Relaxed structures from a DFT study of AlH(CH3)Cl adsorbed on Al/Ir-terminated IrAl(110)

They can include metastable forms and reference structures, such as a clean host or a free molecule. Learned potentials proposed many of the starting structures, and made any amorphous part.

A slab (Al33CClH4Ir32), relaxed in rev-vdW-DF2 with the first 32 atoms held:
71
Lattice="10.4141 0 0 -3.4714 9.8185 0 0 0 25" pbc="T T F"
Ir 0.868 1.227 6
Al 3.471 1.227 6
Ir 6.075 1.227 6
Al 8.678 1.227 6
Al 0 3.682 6
Ir 2.603 3.682 6
Al 5.207 3.682 6
Ir 7.81 3.682 6
Ir -0.868 6.136 6
Al 1.736 6.136 6
Ir 4.339 6.136 6
Al 6.943 6.136 6
Al -1.736 8.591 6
Ir 0.868 8.591 6
Al 3.471 8.591 6
Ir 6.075 8.591 6
Al 0 0 8.126
Ir 2.603 0 8.126
Al 5.207 0 8.126
Ir 7.81 0 8.126
Ir -0.868 2.455 8.126
Al 1.736 2.455 8.126
Ir 4.339 2.455 8.126
Al 6.943 2.455 8.126
Al -1.736 4.909 8.126
Ir 0.868 4.909 8.126
Al 3.471 4.909 8.126
Ir 6.075 4.909 8.126
Ir -2.603 7.364 8.126
Al 0 7.364 8.126
Ir 2.603 7.364 8.126
Al 5.207 7.364 8.126
Ir 0.874 1.222 10.193
Ir 6.041 1.258 10.231
Ir 2.643 3.654 10.218
Ir 7.8 3.689 10.211
Ir -0.87 6.138 10.198
Ir 4.351 6.135 10.198
Ir 0.86 8.595 10.197
Ir 6.075 8.59 10.194
Al 3.462 1.212 10.289
Al 8.669 1.23 10.276
Al 0.005 3.684 10.252
Al 5.222 3.692 10.308
Al 1.734 6.133 10.272
Al 6.95 6.145 10.263
Al -1.743 8.583 10.268
Al 3.463 8.592 10.253
Ir -0.839 2.473 12.255
Ir 0.845 4.896 12.267
Ir 2.598 7.386 12.269
Ir 7.796 7.355 12.279
Ir -0.897 9.784 12.278
Ir 4.32 9.784 12.257
Ir 4.309 2.448 12.448
Ir 6.069 4.906 12.351
Al 3.424 4.959 12.431
Al 1.729 2.455 12.51
Al 8.658 4.904 12.541
Al -0.002 7.34 12.522
Al 1.725 9.815 12.491
Al 6.914 9.815 12.498
Al 5.196 7.339 12.556
Al 7.029 2.414 12.659
H 4.206 2.138 14.053
Al 5.335 3.845 14.477
Cl 7.022 2.477 15.157
H 3.451 5.065 15.737
C 4.373 4.538 16.031
H 5.004 5.251 16.585
H 4.098 3.723 16.718

A slab (Al33CClH4Ir32), relaxed in rev-vdW-DF2 with the first 32 atoms held:
71
Lattice="10.4141 0 0 -3.4714 9.8185 0 0 0 25" pbc="T T F"
Ir 0.868 1.227 6
Al 3.471 1.227 6
Ir 6.075 1.227 6
Al 8.678 1.227 6
Al 0 3.682 6
Ir 2.603 3.682 6
Al 5.207 3.682 6
Ir 7.81 3.682 6
Ir -0.868 6.136 6
Al 1.736 6.136 6
Ir 4.339 6.136 6
Al 6.943 6.136 6
Al -1.736 8.591 6
Ir 0.868 8.591 6
Al 3.471 8.591 6
Ir 6.075 8.591 6
Al 0 0 8.126
Ir 2.603 0 8.126
Al 5.207 0 8.126
Ir 7.81 0 8.126
Ir -0.868 2.455 8.126
Al 1.736 2.455 8.126
Ir 4.339 2.455 8.126
Al 6.943 2.455 8.126
Al -1.736 4.909 8.126
Ir 0.868 4.909 8.126
Al 3.471 4.909 8.126
Ir 6.075 4.909 8.126
Ir -2.603 7.364 8.126
Al 0 7.364 8.126
Ir 2.603 7.364 8.126
Al 5.207 7.364 8.126
Ir 0.874 1.222 10.199
Ir 6.12 1.201 10.217
Ir 2.612 3.677 10.195
Ir 7.825 3.674 10.192
Ir -0.857 6.128 10.187
Ir 4.313 6.145 10.225
Ir 0.899 8.564 10.225
Ir 6.033 8.623 10.232
Al 3.477 1.227 10.273
Al 8.701 1.242 10.294
Al 0.013 3.678 10.258
Al 5.213 3.673 10.259
Al 1.736 6.12 10.29
Al 6.957 6.13 10.269
Al -1.737 8.589 10.258
Al 3.464 8.582 10.312
Ir -0.809 2.484 12.284
Ir 4.377 2.453 12.269
Ir 0.873 4.868 12.279
Ir 6.105 4.861 12.269
Ir -2.562 7.357 12.266
Ir -0.848 9.784 12.268
Al 5.182 0.039 12.405
Ir 2.69 7.305 12.417
Al 5.326 7.274 12.37
Al 0.052 0.003 12.52
Al 6.981 2.468 12.472
Al 3.487 4.841 12.541
Al -0.017 7.311 12.453
Ir 4.383 9.798 12.474
Al 1.788 2.427 12.551
Al -1.722 4.91 12.561
H 7.517 0.591 13.971
Al 4.011 8.417 14.494
Cl 1.878 7.884 14.937
H 6.168 8.179 15.853
C 5.099 8.035 16.066
H 4.948 6.998 16.402
H 4.817 8.701 16.897

A slab (Al33CClH4Ir32), relaxed in rev-vdW-DF2 with the first 32 atoms held:
71
Lattice="10.4141 0 0 -3.4714 9.8185 0 0 0 25" pbc="T T F"
Ir 0.868 1.227 6
Al 3.471 1.227 6
Ir 6.075 1.227 6
Al 8.678 1.227 6
Al 0 3.682 6
Ir 2.603 3.682 6
Al 5.207 3.682 6
Ir 7.81 3.682 6
Ir -0.868 6.136 6
Al 1.736 6.136 6
Ir 4.339 6.136 6
Al 6.943 6.136 6
Al -1.736 8.591 6
Ir 0.868 8.591 6
Al 3.471 8.591 6
Ir 6.075 8.591 6
Al 0 0 8.126
Ir 2.603 0 8.126
Al 5.207 0 8.126
Ir 7.81 0 8.126
Ir -0.868 2.455 8.126
Al 1.736 2.455 8.126
Ir 4.339 2.455 8.126
Al 6.943 2.455 8.126
Al -1.736 4.909 8.126
Ir 0.868 4.909 8.126
Al 3.471 4.909 8.126
Ir 6.075 4.909 8.126
Ir -2.603 7.364 8.126
Al 0 7.364 8.126
Ir 2.603 7.364 8.126
Al 5.207 7.364 8.126
Ir 0.894 1.218 10.224
Ir 6.064 1.236 10.187
Ir 2.595 3.686 10.195
Ir 7.796 3.689 10.192
Ir 4.333 6.142 10.199
Ir -0.913 6.163 10.217
Ir 0.837 8.618 10.225
Ir 6.117 8.559 10.232
Al 3.471 1.243 10.29
Al 8.665 1.233 10.269
Al -0.006 3.691 10.26
Al 5.194 3.685 10.258
Al 1.731 6.137 10.273
Al 6.92 6.121 10.294
Al -1.728 8.6 10.312
Al 3.472 8.593 10.258
Ir 7.769 0.007 12.265
Ir 4.333 2.495 12.279
Ir 9.516 2.502 12.269
Ir 0.83 4.911 12.269
Ir 6.016 4.88 12.284
Ir 2.584 7.398 12.268
Ir 2.518 0.058 12.415
Al 10.296 0.09 12.371
Al 0.025 7.324 12.406
Al 5.225 0.053 12.453
Al 1.72 2.522 12.542
Al 8.64 4.896 12.472
Al 5.155 7.361 12.519
Ir 7.767 7.383 12.473
Al 6.929 2.454 12.561
Al 3.419 4.936 12.55
H -2.314 6.774 13.972
Al -2.27 8.766 14.494
Cl -0.136 9.285 14.941
H 5.985 8.999 15.852
C 7.054 9.153 16.062
H 0.255 0.376 16.388
H 7.343 8.497 16.899

A slab (Al33CClH4Ir32), relaxed in rev-vdW-DF2 with the first 32 atoms held:
71
Lattice="10.4141 0 0 -3.4714 9.8185 0 0 0 25" pbc="T T F"
Ir 0.868 1.227 6
Al 3.471 1.227 6
Ir 6.075 1.227 6
Al 8.678 1.227 6
Al 0 3.682 6
Ir 2.603 3.682 6
Al 5.207 3.682 6
Ir 7.81 3.682 6
Ir -0.868 6.136 6
Al 1.736 6.136 6
Ir 4.339 6.136 6
Al 6.943 6.136 6
Al -1.736 8.591 6
Ir 0.868 8.591 6
Al 3.471 8.591 6
Ir 6.075 8.591 6
Al 0 0 8.126
Ir 2.603 0 8.126
Al 5.207 0 8.126
Ir 7.81 0 8.126
Ir -0.868 2.455 8.126
Al 1.736 2.455 8.126
Ir 4.339 2.455 8.126
Al 6.943 2.455 8.126
Al -1.736 4.909 8.126
Ir 0.868 4.909 8.126
Al 3.471 4.909 8.126
Ir 6.075 4.909 8.126
Ir -2.603 7.364 8.126
Al 0 7.364 8.126
Ir 2.603 7.364 8.126
Al 5.207 7.364 8.126
Ir 0.868 1.228 10.194
Ir 6.082 1.224 10.197
Ir 2.591 3.683 10.198
Ir 7.813 3.68 10.198
Ir -0.857 6.13 10.212
Ir 4.3 6.164 10.218
Ir 0.901 8.56 10.231
Ir 6.069 8.597 10.193
Al 3.479 1.226 10.253
Al 8.685 1.236 10.268
Al -0.007 3.673 10.263
Al 5.209 3.685 10.272
Al 1.72 6.127 10.308
Al 6.938 6.134 10.252
Al -1.726 8.589 10.276
Al 3.48 8.606 10.289
Ir 2.622 0.035 12.256
Ir 7.84 0.035 12.278
Ir 4.344 2.433 12.269
Ir -0.853 2.464 12.279
Ir 6.098 4.922 12.267
Ir 7.781 7.346 12.255
Ir 0.874 4.913 12.351
Al 3.519 4.859 12.432
Ir 2.634 7.37 12.447
Al 0.029 0.004 12.498
Al 5.218 0.004 12.49
Al 6.944 2.479 12.522
Al -1.716 4.914 12.541
Al 5.213 7.363 12.511
Al 1.747 2.48 12.556
Al -0.087 7.404 12.658
H 2.726 7.685 14.052
Al 1.607 5.976 14.478
Cl -0.081 7.343 15.156
H 3.477 4.736 15.743
C 2.568 5.285 16.034
H 1.927 4.594 16.603
H 2.863 6.105 16.707

A slab (Al33CClH4Ir32), relaxed in rev-vdW-DF2 with the first 32 atoms held:
71
Lattice="10.4141 0 0 -3.4714 9.8185 0 0 0 25" pbc="T T F"
Ir 0.868 1.227 6
Al 3.471 1.227 6
Ir 6.075 1.227 6
Al 8.678 1.227 6
Al 0 3.682 6
Ir 2.603 3.682 6
Al 5.207 3.682 6
Ir 7.81 3.682 6
Ir -0.868 6.136 6
Al 1.736 6.136 6
Ir 4.339 6.136 6
Al 6.943 6.136 6
Al -1.736 8.591 6
Ir 0.868 8.591 6
Al 3.471 8.591 6
Ir 6.075 8.591 6
Al 0 0 8.126
Ir 2.603 0 8.126
Al 5.207 0 8.126
Ir 7.81 0 8.126
Ir -0.868 2.455 8.126
Al 1.736 2.455 8.126
Ir 4.339 2.455 8.126
Al 6.943 2.455 8.126
Al -1.736 4.909 8.126
Ir 0.868 4.909 8.126
Al 3.471 4.909 8.126
Ir 6.075 4.909 8.126
Ir -2.603 7.364 8.126
Al 0 7.364 8.126
Ir 2.603 7.364 8.126
Al 5.207 7.364 8.126
Ir 0.874 1.222 10.193
Ir 6.041 1.258 10.231
Ir 2.643 3.654 10.218
Ir 7.799 3.689 10.211
Ir -0.87 6.138 10.198
Ir 4.351 6.135 10.198
Ir 0.86 8.595 10.197
Ir 6.075 8.59 10.194
Al 3.462 1.212 10.289
Al 8.669 1.229 10.276
Al 0.005 3.684 10.252
Al 5.223 3.692 10.308
Al 1.734 6.133 10.272
Al 6.95 6.145 10.263
Al -1.743 8.583 10.268
Al 3.463 8.592 10.253
Ir -0.839 2.472 12.255
Ir 0.845 4.896 12.267
Ir 2.599 7.385 12.269
Ir 7.796 7.354 12.279
Ir -0.897 9.784 12.278
Ir 4.32 9.784 12.257
Ir 4.309 2.448 12.448
Ir 6.069 4.906 12.351
Al 3.424 4.959 12.432
Al 1.729 2.455 12.511
Al 8.658 4.904 12.541
Al -0.002 7.34 12.522
Al 1.725 9.815 12.49
Al 6.914 9.815 12.498
Al 5.196 7.338 12.556
Al 7.029 2.414 12.659
H 4.21 2.133 14.051
Al 5.334 3.844 14.477
Cl 7.02 2.474 15.156
H 3.492 5.126 15.74
C 4.371 4.53 16.033
H 5.027 5.175 16.638
H 4.025 3.703 16.674

A slab (Al33CClH4Ir32), relaxed in rev-vdW-DF2 with the first 32 atoms held:
71
Lattice="10.4141 0 0 -3.4714 9.8185 0 0 0 25" pbc="T T F"
Ir 0.868 1.227 6
Al 3.471 1.227 6
Ir 6.075 1.227 6
Al 8.678 1.227 6
Al 0 3.682 6
Ir 2.603 3.682 6
Al 5.207 3.682 6
Ir 7.81 3.682 6
Ir -0.868 6.136 6
Al 1.736 6.136 6
Ir 4.339 6.136 6
Al 6.943 6.136 6
Al -1.736 8.591 6
Ir 0.868 8.591 6
Al 3.471 8.591 6
Ir 6.075 8.591 6
Al 0 0 8.126
Ir 2.603 0 8.126
Al 5.207 0 8.126
Ir 7.81 0 8.126
Ir -0.868 2.455 8.126
Al 1.736 2.455 8.126
Ir 4.339 2.455 8.126
Al 6.943 2.455 8.126
Al -1.736 4.909 8.126
Ir 0.868 4.909 8.126
Al 3.471 4.909 8.126
Ir 6.075 4.909 8.126
Ir -2.603 7.364 8.126
Al 0 7.364 8.126
Ir 2.603 7.364 8.126
Al 5.207 7.364 8.126
Ir 0.874 1.222 10.193
Ir 6.041 1.258 10.23
Ir 2.643 3.654 10.219
Ir 7.8 3.688 10.211
Ir -0.87 6.138 10.197
Ir 4.351 6.135 10.198
Ir 0.861 8.594 10.197
Ir 6.075 8.59 10.193
Al 3.462 1.211 10.288
Al 8.669 1.229 10.276
Al 0.005 3.684 10.252
Al 5.223 3.691 10.308
Al 1.734 6.133 10.272
Al 6.95 6.145 10.263
Al -1.743 8.582 10.268
Al 3.464 8.592 10.253
Ir -0.839 2.473 12.255
Ir 0.844 4.896 12.267
Ir 2.599 7.385 12.269
Ir 7.796 7.354 12.279
Ir -0.898 9.783 12.277
Ir 4.321 9.783 12.257
Ir 4.309 2.446 12.446
Ir 6.068 4.906 12.351
Al 3.423 4.959 12.43
Al 1.729 2.454 12.511
Al 8.658 4.904 12.543
Al -0.001 7.339 12.522
Al 1.725 9.814 12.49
Al 6.913 9.814 12.499
Al 5.196 7.338 12.559
Al 7.029 2.413 12.658
H 4.205 2.133 14.05
Al 5.329 3.844 14.476
Cl 7.016 2.479 15.159
H 3.485 5.132 15.728
C 4.35 4.52 16.027
H 3.981 3.687 16.646
H 5.003 5.145 16.656
